Relaxed structures: I4/mmm TiAl3(001) on I-42d MgSiAs2(101)

10 cells of TiAl3(001) on 4 of MgSiAs2(101), with [3-10] along [010]; the film is strained by +1.1% and −2.2% in the plane and +0.3% along its normal. The learned potential PET-MAD placed the film on the substrate, for up to three pairs of terminations. DFT then relaxed up to 6 Å on each side of the interface, with the rest of the substrate held and the rest of the film rigid, and the same atoms of each slab alone.

The strained slab of I4/mmm TiAl3(001) alone (90 Al and 30 Ti atoms), relaxed in r2SCAN+rVV10:
120
Lattice="11.8016 0 0 0 12.1927 0 0 0 24" pbc="T T F"
Al 4.75 0.244 6.644
Al 8.279 1.459 6.644
Al 0.029 2.682 6.645
Al 3.558 3.898 6.645
Al 7.11 5.121 6.644
Al 10.639 6.336 6.644
Al 2.389 7.56 6.644
Al 5.918 8.775 6.644
Al 9.47 9.998 6.644
Al 1.197 11.213 6.644
Ti 10.642 0.249 6.736
Ti 2.385 1.454 6.736
Ti 5.922 2.687 6.736
Ti 9.466 3.893 6.736
Ti 1.202 5.126 6.736
Ti 4.745 6.331 6.736
Ti 8.282 7.564 6.736
Ti 0.025 8.77 6.736
Ti 3.561 10.003 6.736
Ti 7.106 11.209 6.736
Al 0.613 0.852 8.831
Al 6.514 0.852 8.83
Al 4.154 2.071 8.828
Al 10.054 2.071 8.829
Al 1.794 3.29 8.83
Al 7.694 3.29 8.831
Al 5.334 4.509 8.829
Al 11.235 4.509 8.828
Al 2.973 5.729 8.831
Al 8.874 5.729 8.83
Al 0.613 6.948 8.829
Al 6.514 6.948 8.828
Al 4.154 8.167 8.83
Al 10.054 8.167 8.831
Al 1.793 9.386 8.828
Al 7.694 9.386 8.829
Al 5.334 10.606 8.831
Al 11.235 10.606 8.83
Al 2.973 11.825 8.829
Al 8.874 11.825 8.828
Ti 4.744 0.242 11.007
Al 10.644 0.242 10.957
Al 2.384 1.461 10.957
Ti 8.284 1.461 11.007
Ti 0.024 2.68 11.007
Al 5.923 2.681 10.957
Ti 3.563 3.9 11.007
Al 9.465 3.899 10.957
Al 1.202 5.119 10.957
Ti 7.104 5.119 11.007
Al 4.744 6.338 10.957
Ti 10.644 6.338 11.007
Ti 2.384 7.557 11.007
Al 8.283 7.558 10.957
Al 0.024 8.776 10.957
Ti 5.923 8.777 11.007
Al 3.563 9.996 10.957
Ti 9.465 9.996 11.007
Ti 1.203 11.216 11.007
Al 7.105 11.215 10.957
Al 0.612 0.852 13.142
Al 6.514 0.851 13.129
Al 4.153 2.071 13.142
Al 10.054 2.07 13.129
Al 1.793 3.29 13.129
Al 7.693 3.29 13.142
Al 5.334 4.509 13.129
Al 11.234 4.51 13.142
Al 2.973 5.729 13.142
Al 8.874 5.728 13.129
Al 0.613 6.947 13.129
Al 6.513 6.948 13.142
Al 4.154 8.167 13.129
Al 10.054 8.167 13.142
Al 1.792 9.387 13.142
Al 7.694 9.386 13.129
Al 5.333 10.606 13.142
Al 11.235 10.605 13.129
Al 2.973 11.825 13.129
Al 8.873 11.825 13.142
Al 4.744 0.244 15.23
Al 8.284 1.463 15.23
Al 0.023 2.682 15.23
Al 3.563 3.901 15.23
Al 7.104 5.121 15.23
Al 10.644 6.34 15.23
Al 2.383 7.559 15.23
Al 5.924 8.778 15.23
Al 9.464 9.998 15.23
Al 1.203 11.217 15.23
Ti 10.646 0.242 15.287
Ti 2.385 1.462 15.287
Ti 5.926 2.681 15.287
Ti 9.466 3.9 15.287
Ti 1.205 5.119 15.287
Ti 4.746 6.339 15.287
Ti 8.286 7.558 15.287
Ti 0.025 8.777 15.287
Ti 3.566 9.997 15.287
Ti 7.106 11.216 15.287
Al 0.612 0.856 17.34
Al 6.513 0.855 17.34
Al 4.152 2.075 17.34
Al 10.053 2.074 17.34
Al 1.792 3.294 17.34
Al 7.692 3.295 17.34
Al 5.333 4.513 17.34
Al 11.233 4.514 17.34
Al 2.972 5.733 17.34
Al 8.873 5.732 17.34
Al 0.612 6.951 17.34
Al 6.512 6.952 17.34
Al 4.153 8.171 17.34
Al 10.053 8.171 17.34
Al 1.792 9.391 17.34
Al 7.693 9.39 17.34
Al 5.332 10.61 17.34
Al 11.233 10.609 17.34
Al 2.972 11.829 17.34
Al 8.873 11.829 17.34

The interface (90 Al, 80 As, 40 Mg, 40 Si and 30 Ti atoms), relaxed in r2SCAN+rVV10:
280
Lattice="11.8016 0 0 0 12.1927 0 0 0 51.2" pbc="T T F"
As 1.973 11.892 6.771
As 7.874 11.892 6.771
Mg 0.703 9.879 7.611
Mg 6.604 9.879 7.611
Mg 0.472 1.369 8.046
Mg 6.373 1.369 8.046
As 1.628 3.747 8.353
As 7.529 3.747 8.353
As 4.248 9.484 8.544
As 10.149 9.484 8.544
Si 2.984 11.473 8.812
Si 8.884 11.473 8.812
As 1.258 7.453 9.307
As 7.159 7.453 9.307
Si 0.31 5.349 9.382
Si 6.211 5.349 9.382
As 4.251 1.155 9.572
As 10.152 1.155 9.572
Si 3 3.054 10.166
Si 8.901 3.054 10.166
Si 5.794 9.175 10.29
Si 11.695 9.175 10.29
As 1.496 10.916 10.648
As 7.397 10.916 10.648
As 4.375 4.934 10.681
As 10.276 4.934 10.681
Mg 2.864 6.967 11.386
Mg 8.765 6.967 11.386
Mg 0.037 0.71 11.531
Mg 5.937 0.71 11.531
As 1.713 2.647 12.123
As 7.613 2.647 12.123
As 4.6 8.711 12.22
As 10.501 8.711 12.22
Mg 0 4.532 12.796
Mg 5.901 4.532 12.796
Mg 2.95 10.628 12.796
Mg 8.851 10.628 12.796
As 4.426 0.419 13.627
As 10.326 0.419 13.627
As 1.475 6.516 13.627
As 7.376 6.516 13.627
Si 2.95 2.197 14.087
Si 8.851 2.197 14.087
Si 0 8.294 14.087
Si 5.901 8.294 14.087
As 4.213 4.079 14.732
As 10.114 4.079 14.732
As 1.262 10.175 14.732
As 7.163 10.175 14.732
Si 2.95 5.96 15.378
Si 8.851 5.96 15.378
Si 0 12.056 15.378
Si 5.901 12.056 15.378
As 1.475 1.641 15.837
As 7.376 1.641 15.837
As 4.426 7.738 15.837
As 10.326 7.738 15.837
Mg 0 3.625 16.669
Mg 5.901 3.625 16.669
Mg 2.95 9.722 16.669
Mg 8.851 9.722 16.669
As 1.688 5.507 17.314
As 7.589 5.507 17.314
As 4.638 11.603 17.314
As 10.539 11.603 17.314
Mg 2.95 1.291 17.959
Mg 8.851 1.291 17.959
Mg 0 7.388 17.959
Mg 5.901 7.388 17.959
As 4.426 3.275 18.791
As 10.326 3.275 18.791
As 1.475 9.372 18.791
As 7.376 9.372 18.791
Si 2.95 5.053 19.25
Si 8.851 5.053 19.25
Si 0 11.15 19.25
Si 5.901 11.15 19.25
As 1.262 0.838 19.896
As 7.163 0.838 19.896
As 4.213 6.934 19.896
As 10.114 6.934 19.896
Si 0 2.719 20.541
Si 5.901 2.719 20.541
Si 2.95 8.815 20.541
Si 8.851 8.815 20.541
As 1.475 4.497 21.001
As 7.376 4.497 21.001
As 4.426 10.594 21.001
As 10.326 10.594 21.001
Mg 2.95 0.385 21.832
Mg 8.851 0.385 21.832
Mg 0 6.481 21.832
Mg 5.901 6.481 21.832
As 4.638 2.266 22.478
As 10.539 2.266 22.478
As 1.688 8.362 22.478
As 7.589 8.362 22.478
Mg 2.95 4.147 23.123
Mg 8.851 4.147 23.123
Mg 0 10.243 23.123
Mg 5.901 10.243 23.123
As 1.475 0.035 23.955
As 7.376 0.035 23.955
As 4.426 6.131 23.955
As 10.326 6.131 23.955
Si 0 1.813 24.414
Si 5.901 1.813 24.414
Si 2.95 7.909 24.414
Si 8.851 7.909 24.414
As 1.262 3.694 25.06
As 7.163 3.694 25.06
As 4.213 9.79 25.06
As 10.114 9.79 25.06
Si 0 5.575 25.705
Si 5.901 5.575 25.705
Si 2.95 11.671 25.705
Si 8.851 11.671 25.705
As 4.426 1.257 26.164
As 10.326 1.257 26.164
As 1.475 7.353 26.164
As 7.376 7.353 26.164
Mg 2.95 3.241 26.996
Mg 8.851 3.241 26.996
Mg 0 9.337 26.996
Mg 5.901 9.337 26.996
As 4.69 5.057 27.625
As 1.649 11.313 27.638
As 7.413 11.413 27.561
As 10.633 4.997 27.692
Mg 9.213 7.112 27.943
Mg 3.192 7.046 28.021
Mg 11.766 1.014 28.409
Mg 5.717 1.053 28.575
As 4.384 9.122 29.093
As 10.191 9.253 29.057
As 7.27 3.079 29.296
As 1.703 2.741 29.351
Si 8.626 11.19 29.524
Si 0.164 4.47 29.625
As 7.379 6.69 29.602
Si 2.933 11.021 29.575
Si 5.791 4.921 29.74
As 1.469 6.424 29.789
Si 0.306 8.479 30.26
As 9.998 0.723 30.367
Si 6.334 8.608 30.441
As 4.27 0.348 30.794
Si 8.549 2.497 31.206
As 1.237 10.479 31.251
Mg 3.311 6.029 31.52
As 7.334 10.539 31.47
Si 2.463 1.867 31.551
As 10.435 4.036 31.552
Mg 8.868 6.222 31.615
Mg 10.286 10.489 31.593
Mg 3.85 9.542 31.678
As 4.369 3.576 31.961
As 5.508 7.324 32.223
As 11.32 7.455 32.18
Ti 9.666 1.919 33.525
Al 0.239 3.109 33.643
Ti 4.972 11.63 33.591
Ti 1.446 0.687 33.706
Al 7.331 0.681 33.789
Ti 6.126 3.083 33.775
Ti 2.65 4.261 33.805
Ti 10.796 5.537 33.767
Al 1.429 6.699 33.78
Ti 0.224 9.232 33.82
Al 8.419 4.361 33.883
Al 9.569 8.029 33.926
Al 2.623 10.417 33.949
Ti 8.43 10.4 33.857
Al 3.818 1.814 33.957
Ti 7.249 6.758 33.978
Ti 3.756 7.927 33.992
Al 6.099 9.196 33.989
Al 10.805 11.69 34.029
Al 4.955 5.476 34.106
Al 11.445 1.319 35.911
Al 1.993 2.492 35.929
Al 7.901 2.495 35.924
Al 10.271 3.723 35.906
Al 0.806 4.938 35.934
Al 3.182 0.064 35.964
Al 9.052 0.064 35.967
Al 5.561 1.269 35.96
Al 4.358 3.676 36.018
Al 6.737 4.914 36.045
Al 3.14 6.149 36.042
Al 9.07 6.164 36
Al 11.444 7.366 35.968
Al 1.981 8.575 35.989
Al 7.872 8.612 36.037
Al 4.353 9.814 36.018
Al 10.247 9.801 35.993
Al 0.818 11.039 35.969
Al 6.715 11.048 35.963
Al 5.519 7.37 36.057
Al 1.401 0.683 38.1
Ti 7.313 0.677 38.093
Ti 3.768 1.881 38.104
Al 9.669 1.892 38.081
Ti 0.216 3.105 38.073
Al 6.132 3.1 38.124
Al 2.571 4.319 38.11
Ti 8.497 4.313 38.107
Ti 4.938 5.53 38.139
Al 10.847 5.54 38.092
Ti 1.392 6.761 38.123
Al 7.304 6.763 38.135
Al 3.752 7.987 38.131
Ti 9.671 7.986 38.112
Al 0.225 9.213 38.103
Ti 6.118 9.221 38.135
Ti 2.578 10.445 38.103
Al 8.488 10.431 38.121
Al 4.949 11.654 38.105
Ti 10.85 11.66 38.097
Al 9.075 0.062 40.24
Al 5.534 1.281 40.24
Al 1.994 2.5 40.24
Al 10.255 3.72 40.24
Al 6.714 4.939 40.24
Al 3.174 6.158 40.24
Al 11.435 7.377 40.24
Al 7.894 8.597 40.24
Al 4.354 9.816 40.24
Al 0.814 11.035 40.24
Al 3.173 0.061 40.253
Al 11.434 1.28 40.253
Al 7.894 2.5 40.253
Al 4.353 3.719 40.253
Al 0.813 4.938 40.253
Al 9.074 6.157 40.253
Al 5.534 7.377 40.253
Al 1.993 8.596 40.253
Al 10.254 9.815 40.253
Al 6.714 11.035 40.253
Al 7.304 0.669 42.341
Al 3.764 1.889 42.341
Al 0.224 3.108 42.341
Al 8.485 4.327 42.341
Al 4.944 5.547 42.341
Al 1.404 6.766 42.341
Al 9.665 7.985 42.341
Al 6.124 9.204 42.341
Al 2.584 10.424 42.341
Al 10.845 11.643 42.341
Ti 1.406 0.671 42.398
Ti 9.667 1.89 42.398
Ti 6.126 3.109 42.398
Ti 2.586 4.328 42.398
Ti 10.847 5.548 42.398
Ti 7.307 6.767 42.398
Ti 3.766 7.986 42.398
Ti 0.226 9.206 42.398
Ti 8.487 10.425 42.398
Ti 4.946 11.644 42.398
Al 3.172 0.057 44.451
Al 9.074 0.058 44.451
Al 5.533 1.277 44.451
Al 11.434 1.276 44.451
Al 1.993 2.496 44.451
Al 7.893 2.496 44.451
Al 4.353 3.715 44.451
Al 10.254 3.716 44.451
Al 0.812 4.934 44.451
Al 6.714 4.935 44.451
Al 3.173 6.154 44.451
Al 9.073 6.153 44.451
Al 5.533 7.373 44.451
Al 11.434 7.374 44.451
Al 1.992 8.592 44.451
Al 7.894 8.593 44.451
Al 4.353 9.812 44.451
Al 10.253 9.811 44.451
Al 0.813 11.031 44.451
Al 6.713 11.03 44.451

The interface (90 Al, 80 As, 40 Mg, 40 Si and 30 Ti atoms), relaxed in r2SCAN+rVV10:
280
Lattice="11.8016 0 0 0 12.1927 0 0 0 51.2" pbc="T T F"
As 1.973 11.892 6.58
As 7.874 11.892 6.58
Mg 0.703 9.879 7.42
Mg 6.604 9.879 7.42
Mg 0.472 1.369 7.855
Mg 6.373 1.369 7.855
As 1.628 3.747 8.162
As 7.529 3.747 8.162
As 4.248 9.484 8.353
As 10.149 9.484 8.353
Si 2.984 11.473 8.621
Si 8.884 11.473 8.621
As 1.258 7.453 9.116
As 7.159 7.453 9.116
Si 0.31 5.349 9.191
Si 6.211 5.349 9.191
As 4.251 1.155 9.381
As 10.152 1.155 9.381
Si 3 3.054 9.975
Si 8.901 3.054 9.975
Si 5.794 9.175 10.099
Si 11.695 9.175 10.099
As 4.375 4.934 10.49
As 10.276 4.934 10.49
As 1.496 10.916 10.457
As 7.397 10.916 10.457
Mg 2.864 6.967 11.194
Mg 8.765 6.967 11.194
Mg 0.037 0.71 11.34
Mg 5.937 0.71 11.34
As 1.713 2.647 11.932
As 7.613 2.647 11.932
As 4.6 8.711 12.029
As 10.501 8.711 12.029
Mg 0 4.532 12.605
Mg 5.901 4.532 12.605
Mg 2.95 10.628 12.605
Mg 8.851 10.628 12.605
As 4.426 0.419 13.436
As 10.326 0.419 13.436
As 1.475 6.516 13.436
As 7.376 6.516 13.436
Si 2.95 2.197 13.896
Si 8.851 2.197 13.896
Si 0 8.294 13.896
Si 5.901 8.294 13.896
As 4.213 4.079 14.541
As 10.114 4.079 14.541
As 1.262 10.175 14.541
As 7.163 10.175 14.541
Si 2.95 5.96 15.187
Si 8.851 5.96 15.187
Si 0 12.056 15.187
Si 5.901 12.056 15.187
As 1.475 1.641 15.646
As 7.376 1.641 15.646
As 4.426 7.738 15.646
As 10.326 7.738 15.646
Mg 0 3.625 16.477
Mg 5.901 3.625 16.477
Mg 2.95 9.722 16.477
Mg 8.851 9.722 16.477
As 1.688 5.507 17.123
As 7.589 5.507 17.123
As 4.638 11.603 17.123
As 10.539 11.603 17.123
Mg 2.95 1.291 17.768
Mg 8.851 1.291 17.768
Mg 0 7.388 17.768
Mg 5.901 7.388 17.768
As 4.426 3.275 18.6
As 10.326 3.275 18.6
As 1.475 9.372 18.6
As 7.376 9.372 18.6
Si 2.95 5.053 19.059
Si 8.851 5.053 19.059
Si 0 11.15 19.059
Si 5.901 11.15 19.059
As 1.262 0.838 19.705
As 7.163 0.838 19.705
As 4.213 6.934 19.705
As 10.114 6.934 19.705
Si 0 2.719 20.35
Si 5.901 2.719 20.35
Si 2.95 8.815 20.35
Si 8.851 8.815 20.35
As 1.475 4.497 20.81
As 7.376 4.497 20.81
As 4.426 10.594 20.81
As 10.326 10.594 20.81
Mg 2.95 0.385 21.641
Mg 8.851 0.385 21.641
Mg 0 6.481 21.641
Mg 5.901 6.481 21.641
As 4.638 2.266 22.287
As 10.539 2.266 22.287
As 1.688 8.362 22.287
As 7.589 8.362 22.287
Mg 2.95 4.147 22.932
Mg 8.851 4.147 22.932
Mg 0 10.243 22.932
Mg 5.901 10.243 22.932
As 1.475 0.035 23.764
As 7.376 0.035 23.764
As 4.426 6.131 23.764
As 10.326 6.131 23.764
Si 0 1.813 24.223
Si 5.901 1.813 24.223
Si 2.95 7.909 24.223
Si 8.851 7.909 24.223
As 1.262 3.694 24.869
As 7.163 3.694 24.869
As 4.213 9.79 24.869
As 10.114 9.79 24.869
Si 0 5.575 25.514
Si 5.901 5.575 25.514
Si 2.95 11.671 25.514
Si 8.851 11.671 25.514
As 4.426 1.257 25.973
As 10.326 1.257 25.973
As 1.475 7.353 25.973
As 7.376 7.353 25.973
Mg 2.95 3.241 26.805
Mg 8.851 3.241 26.805
Mg 0 9.337 26.805
Mg 5.901 9.337 26.805
As 1.643 11.265 27.438
As 7.52 11.256 27.438
As 4.66 5.064 27.462
As 10.548 5.07 27.47
Mg 3.06 7.025 27.995
Mg 8.941 7.028 28.009
Mg 0.039 1.03 28.103
Mg 5.93 1.035 28.12
As 4.359 9.127 28.841
As 10.265 9.128 28.786
As 1.576 2.92 29.109
As 7.522 2.894 29.075
Si 0.014 4.64 29.437
Si 5.961 4.595 29.391
Si 2.909 10.904 29.389
Si 8.792 10.851 29.38
As 1.228 6.626 29.767
As 7.096 6.618 29.783
As 10.012 0.576 29.912
As 4.135 0.613 29.988
Si 0.065 8.559 30.376
Si 5.871 8.483 30.483
Si 8.832 2.331 31.035
Si 2.937 2.401 31.052
As 7.519 10.029 31.249
As 1.612 10.14 31.231
As 4.579 4.112 31.257
As 10.402 4.11 31.314
Mg 2.709 5.868 31.661
Mg 8.628 6.1 31.719
Mg 5.671 11.785 31.727
Mg 11.549 11.898 31.715
As 10.648 7.927 32.253
As 4.569 7.809 32.378
Al 2.684 2.295 33.693
Al 8.564 2.262 33.68
Al 11.058 3.549 33.82
Al 5.208 3.555 33.783
Al 7.538 10.822 33.918
Al 0.383 1.05 34.023
Al 6.254 1.085 34.01
Al 7.538 4.747 34.038
Al 1.594 4.791 34.007
Al 0.397 7.15 34.041
Al 1.597 10.85 33.959
Al 9.862 12.041 33.999
Al 3.927 12.056 34.023
Al 6.351 7.128 34.054
Al 8.696 8.341 34.097
Al 2.701 8.442 34.118
Al 10.986 9.638 34.059
Al 5.092 9.677 34.058
Al 3.942 5.916 34.184
Al 9.874 5.955 34.245
Ti 4.493 1.729 35.944
Ti 0.997 2.893 35.941
Ti 8.072 0.485 35.969
Al 10.447 1.654 36.029
Al 6.891 2.895 36.029
Ti 9.282 4.067 35.992
Ti 5.721 5.324 36.022
Ti 6.905 9.031 35.981
Ti 3.34 10.238 36.045
Al 2.159 0.479 36.076
Al 3.325 4.135 36.077
Al 11.649 5.324 36.116
Ti 2.174 6.611 36.074
Al 4.55 7.801 36.121
Ti 10.431 7.788 36.113
Al 0.98 9.015 36.14
Al 9.259 10.247 36.102
Ti 11.637 11.421 36.063
Al 5.7 11.49 36.117
Al 8.076 6.537 36.203
Al 0.407 1.086 38.173
Al 6.306 1.089 38.16
Al 2.764 2.3 38.153
Al 8.667 2.293 38.158
Al 5.124 3.515 38.161
Al 11.028 3.503 38.159
Al 1.594 4.729 38.188
Al 7.487 4.721 38.179
Al 9.854 5.95 38.208
Al 3.956 5.959 38.188
Al 0.411 7.18 38.2
Al 6.303 7.18 38.199
Al 2.778 8.398 38.204
Al 8.666 8.408 38.194
Al 5.129 9.624 38.183
Al 11.025 9.632 38.202
Al 1.588 10.847 38.19
Al 7.482 10.848 38.181
Al 3.942 12.067 38.182
Al 9.845 12.068 38.17
Ti 2.178 0.474 40.306
Ti 10.439 1.693 40.306
Ti 6.899 2.913 40.306
Ti 3.358 4.132 40.306
Ti 11.619 5.351 40.306
Ti 8.079 6.571 40.306
Ti 4.538 7.79 40.306
Ti 0.998 9.009 40.306
Ti 9.259 10.228 40.306
Ti 5.718 11.448 40.306
Al 8.078 0.474 40.369
Al 4.537 1.693 40.369
Al 0.997 2.912 40.369
Al 9.258 4.131 40.369
Al 5.717 5.351 40.369
Al 2.177 6.57 40.369
Al 10.438 7.789 40.369
Al 6.897 9.009 40.369
Al 3.357 10.228 40.369
Al 11.618 11.447 40.369
Al 0.405 1.081 42.506
Al 6.306 1.082 42.516
Al 2.766 2.301 42.516
Al 8.666 2.3 42.506
Al 5.125 3.52 42.506
Al 11.027 3.52 42.516
Al 1.585 4.739 42.506
Al 7.487 4.74 42.516
Al 3.946 5.959 42.516
Al 9.846 5.958 42.506
Al 0.406 7.178 42.516
Al 6.306 7.178 42.506
Al 2.765 8.397 42.506
Al 8.667 8.397 42.516
Al 5.126 9.617 42.516
Al 11.026 9.616 42.506
Al 1.586 10.836 42.516
Al 7.486 10.835 42.506
Al 3.945 12.055 42.506
Al 9.847 12.055 42.516
Ti 8.077 0.473 44.569
Ti 4.536 1.692 44.569
Ti 0.996 2.912 44.569
Ti 9.257 4.131 44.569
Ti 5.716 5.35 44.569
Ti 2.176 6.569 44.569
Ti 10.437 7.789 44.569
Ti 6.897 9.008 44.569
Ti 3.356 10.227 44.569
Ti 11.617 11.447 44.569
Al 2.176 0.472 44.668
Al 10.437 1.692 44.668
Al 6.897 2.911 44.668
Al 3.356 4.13 44.668
Al 11.617 5.349 44.668
Al 8.077 6.569 44.668
Al 4.536 7.788 44.668
Al 0.996 9.007 44.668
Al 9.257 10.226 44.668
Al 5.717 11.446 44.668

The strained slab of I4/mmm TiAl3(001) alone (90 Al and 30 Ti atoms), relaxed in r2SCAN+rVV10:
120
Lattice="11.8016 0 0 0 12.1927 0 0 0 24" pbc="T T F"
Al 0.407 1.074 6.682
Al 6.307 1.074 6.686
Al 2.767 2.293 6.686
Al 8.668 2.293 6.682
Al 5.127 3.512 6.682
Al 11.028 3.512 6.686
Al 1.587 4.731 6.682
Al 7.488 4.731 6.686
Al 3.947 5.951 6.686
Al 9.848 5.951 6.682
Al 0.407 7.17 6.686
Al 6.307 7.17 6.682
Al 2.767 8.389 6.682
Al 8.668 8.389 6.686
Al 5.127 9.608 6.686
Al 11.028 9.609 6.682
Al 1.587 10.828 6.686
Al 7.487 10.828 6.682
Al 3.947 12.047 6.682
Al 9.848 12.047 6.686
Ti 8.078 0.464 8.687
Ti 4.537 1.683 8.687
Ti 0.997 2.903 8.687
Ti 9.258 4.122 8.687
Ti 5.717 5.341 8.687
Ti 2.177 6.56 8.687
Ti 10.438 7.78 8.687
Ti 6.898 8.999 8.687
Ti 3.357 10.218 8.687
Ti 11.618 11.438 8.687
Al 2.177 0.464 8.788
Al 10.438 1.683 8.788
Al 6.898 2.903 8.788
Al 3.357 4.122 8.788
Al 11.618 5.341 8.788
Al 8.078 6.56 8.788
Al 4.537 7.78 8.788
Al 0.997 8.999 8.788
Al 9.258 10.218 8.788
Al 5.717 11.438 8.788
Al 6.307 1.073 10.842
Al 2.767 2.293 10.842
Al 11.028 3.512 10.842
Al 7.487 4.731 10.842
Al 3.947 5.95 10.842
Al 0.407 7.17 10.842
Al 8.668 8.389 10.842
Al 5.127 9.608 10.842
Al 1.587 10.828 10.842
Al 9.848 12.047 10.842
Al 0.406 1.074 10.851
Al 8.668 2.293 10.851
Al 5.127 3.512 10.851
Al 1.587 4.731 10.851
Al 9.848 5.951 10.851
Al 6.307 7.17 10.851
Al 2.767 8.389 10.851
Al 11.028 9.609 10.851
Al 7.487 10.828 10.851
Al 3.947 12.047 10.851
Ti 2.177 0.464 12.97
Al 8.076 0.464 13.033
Al 4.536 1.683 13.033
Ti 10.438 1.683 12.97
Al 0.996 2.902 13.033
Ti 6.898 2.902 12.97
Ti 3.357 4.122 12.97
Al 9.257 4.121 13.033
Al 5.716 5.341 13.033
Ti 11.618 5.341 12.97
Al 2.176 6.56 13.033
Ti 8.078 6.56 12.97
Ti 4.537 7.78 12.97
Al 10.437 7.779 13.033
Ti 0.997 8.999 12.97
Al 6.896 8.998 13.033
Al 3.356 10.218 13.033
Ti 9.258 10.218 12.97
Ti 5.717 11.437 12.97
Al 11.617 11.437 13.033
Al 0.404 1.071 15.17
Al 6.305 1.071 15.179
Al 2.765 2.291 15.179
Al 8.665 2.29 15.17
Al 5.124 3.51 15.17
Al 11.026 3.51 15.179
Al 1.584 4.729 15.17
Al 7.485 4.729 15.179
Al 3.945 5.949 15.179
Al 9.845 5.948 15.17
Al 0.404 7.168 15.179
Al 6.304 7.167 15.17
Al 2.764 8.387 15.17
Al 8.665 8.387 15.179
Al 5.125 9.606 15.179
Al 11.025 9.606 15.17
Al 1.584 10.826 15.179
Al 7.485 10.825 15.17
Al 3.944 12.044 15.17
Al 9.846 12.045 15.179
Ti 8.076 0.463 17.233
Ti 4.535 1.682 17.233
Ti 0.995 2.901 17.233
Ti 9.256 4.121 17.233
Ti 5.715 5.34 17.233
Ti 2.175 6.559 17.233
Ti 10.436 7.779 17.233
Ti 6.896 8.998 17.233
Ti 3.355 10.217 17.233
Ti 11.616 11.436 17.233
Al 2.175 0.462 17.332
Al 10.436 1.681 17.332
Al 6.896 2.901 17.332
Al 3.355 4.12 17.332
Al 11.616 5.339 17.332
Al 8.076 6.559 17.332
Al 4.535 7.778 17.332
Al 0.995 8.997 17.332
Al 9.256 10.216 17.332
Al 5.715 11.436 17.332
